Relaxed structures: I4/mmm Nd2O2Te(103) on F-43m AlAs(110)

2 cells of Nd2O2Te(103) on 3 of AlAs(110), with [010] along [1-10]; the film is strained by −0.9% and −3.9% in the plane and +2.7% along its normal. The learned potential PET-MAD placed the film on the substrate, for up to three pairs of terminations. DFT then relaxed up to 6 Å on each side of the interface, with the rest of the substrate held and the rest of the film rigid, and the same atoms of each slab alone.

The interface (27 Al, 27 As, 28 Nd, 28 O and 14 Te atoms), relaxed in r2SCAN+rVV10:
124
Lattice="4.0073 0 0 0 17.0016 0 0 0 51.84" pbc="T T F"
As 2 4.08 6.745
As 2 9.747 6.745
As 2 15.415 6.745
Al 4.004 5.238 7.425
Al 4.004 10.905 7.425
Al 4.004 16.573 7.425
Al 2.004 2.849 8.867
Al 2.004 8.516 8.867
Al 2.004 14.183 8.867
As 4.007 1.425 8.981
As 4.007 7.093 8.981
As 4.007 12.76 8.981
As 2.005 4.222 10.944
As 2.005 9.889 10.944
As 2.005 15.556 10.944
Al 0.002 5.652 10.984
Al 0.002 11.32 10.984
Al 0.002 16.987 10.984
As 0 1.417 12.966
Al 2.004 2.834 12.966
As 0 7.084 12.966
Al 2.004 8.501 12.966
As 0 12.751 12.966
Al 2.004 14.168 12.966
Al 0 0 14.97
As 2.004 4.25 14.97
Al 0 5.667 14.97
As 2.004 9.918 14.97
Al 0 11.334 14.97
As 2.004 15.585 14.97
As 0 1.417 16.974
Al 2.004 2.834 16.974
As 0 7.084 16.974
Al 2.004 8.501 16.974
As 0 12.751 16.974
Al 2.004 14.168 16.974
Al 0.024 5.638 18.934
As 1.996 9.938 18.946
Al 3.988 0.025 19.019
As 2.01 4.202 19.008
Al 3.999 11.357 19.003
As 1.999 15.611 18.979
As 0.116 7.141 20.882
Al 2.159 8.565 20.958
As 0.042 12.787 21
Al 2.005 14.19 20.983
As 3.86 1.374 21.126
Al 1.862 2.805 21.055
Al 3.855 5.277 22.332
As 2.47 9.893 22.918
Al 0.465 11.256 22.899
As 1.837 4.177 23.138
As 1.672 15.37 23.08
Al 3.652 16.793 23.056
O 3.531 0.263 24.791
O 1.124 8.194 25.217
Te 0.956 12.01 25.582
Nd 3.374 14.758 25.714
Nd 3.127 9.105 25.776
Nd 1.495 0.934 25.855
Nd 1.243 6.076 25.952
Te 3.429 3.439 26.248
O 1.369 15.724 26.516
O 3.226 6.966 26.678
O 3.323 14.23 28
O 1.276 5.773 28.251
Nd 1.326 15.135 28.812
Te 3.3 0.774 28.903
Te 1.323 9.39 28.86
Nd 3.329 12.04 28.922
Nd 1.309 3.558 28.959
Nd 3.28 6.65 28.964
O 3.307 4.47 29.749
O 1.319 12.966 29.654
O 1.312 3.092 31.221
O 3.316 11.593 31.221
Nd 1.311 0.827 31.972
Nd 3.316 4.051 31.971
Te 1.312 6.688 31.969
Nd 3.314 9.328 31.972
Nd 1.312 12.552 31.971
Te 3.316 15.189 31.969
O 3.314 1.782 32.726
O 1.311 10.283 32.726
O 1.312 0.423 34.244
O 3.316 8.924 34.244
Nd 3.316 1.382 34.994
Te 1.312 4.019 34.992
Nd 3.314 6.658 34.995
Nd 1.312 9.883 34.994
Te 3.316 12.52 34.992
Nd 1.311 15.159 34.995
O 1.311 7.614 35.749
O 3.314 16.114 35.749
O 3.316 6.255 37.267
O 1.312 14.755 37.267
Te 1.312 1.35 38.015
Nd 3.314 3.989 38.018
Nd 1.312 7.213 38.017
Te 3.316 9.851 38.015
Nd 1.311 12.49 38.018
Nd 3.316 15.714 38.017
O 1.311 4.944 38.772
O 3.314 13.445 38.772
O 3.315 3.607 40.333
O 1.311 12.108 40.333
Nd 3.312 1.391 41.05
Nd 1.309 4.545 41.145
Te 3.314 7.216 41.146
Nd 1.308 9.892 41.05
Nd 3.313 13.046 41.145
Te 1.31 15.716 41.146
O 1.31 2.293 41.875
O 3.313 10.793 41.875
O 3.313 0.985 43.406
O 1.309 9.486 43.406
Nd 1.308 1.927 44.171
Te 3.31 4.573 44.197
Nd 1.303 7.314 44.239
Nd 3.311 10.428 44.171
Te 1.307 13.074 44.197
Nd 3.307 15.815 44.239
O 3.312 8.218 44.971
O 1.308 16.719 44.971

The strained slab of I4/mmm Nd2O2Te(103) alone (28 Nd, 28 O and 14 Te atoms), relaxed in r2SCAN+rVV10:
70
Lattice="4.0073 0 0 0 17.0016 0 0 0 33.6" pbc="T T F"
O 1.297 8.388 6.921
O 3.301 16.888 6.921
Nd 1.297 0.764 7.661
Te 3.3 3.544 7.717
Nd 3.3 9.264 7.661
Te 1.297 12.044 7.717
Nd 1.297 6.212 7.76
Nd 3.301 14.713 7.76
O 3.301 7.119 8.479
O 1.297 15.62 8.479
O 1.297 5.818 10.008
O 3.301 14.319 10.008
Te 3.301 0.877 10.694
Nd 1.297 3.583 10.718
Te 1.297 9.378 10.694
Nd 3.301 12.084 10.718
Nd 3.301 6.686 10.779
Nd 1.297 15.187 10.78
O 3.301 4.492 11.513
O 1.297 12.993 11.513
O 1.298 3.13 13.026
O 3.301 11.631 13.026
Nd 1.296 0.865 13.777
Nd 3.301 4.089 13.776
Te 1.297 6.726 13.774
Nd 3.3 9.366 13.777
Nd 1.298 12.59 13.776
Te 3.301 15.227 13.774
O 3.3 1.82 14.531
O 1.296 10.321 14.531
O 1.298 0.461 16.049
O 3.301 8.962 16.049
Nd 3.301 1.42 16.799
Te 1.297 4.057 16.797
Nd 3.3 6.697 16.8
Nd 1.298 9.921 16.799
Te 3.301 12.558 16.797
Nd 1.296 15.197 16.8
O 1.296 7.652 17.554
O 3.3 16.152 17.554
O 3.301 6.293 19.071
O 1.298 14.793 19.071
Te 1.297 1.388 19.82
Nd 3.3 4.027 19.823
Nd 1.298 7.252 19.822
Te 3.301 9.889 19.82
Nd 1.296 12.528 19.823
Nd 3.301 15.752 19.822
O 1.296 4.982 20.577
O 3.3 13.483 20.577
O 3.3 3.645 22.138
O 1.296 12.146 22.138
Nd 3.297 1.429 22.855
Nd 1.295 4.583 22.95
Nd 1.294 9.93 22.855
Nd 3.298 13.084 22.95
Te 3.299 7.254 22.951
Te 1.295 15.755 22.951
O 1.295 2.331 23.68
O 3.299 10.832 23.68
O 3.298 1.023 25.211
O 1.295 9.524 25.211
Nd 1.293 1.965 25.976
Te 3.296 4.611 26.002
Nd 1.289 7.352 26.044
Nd 3.297 10.466 25.976
Te 1.292 13.112 26.002
Nd 3.292 15.853 26.044
O 3.297 8.256 26.776
O 1.294 16.757 26.776
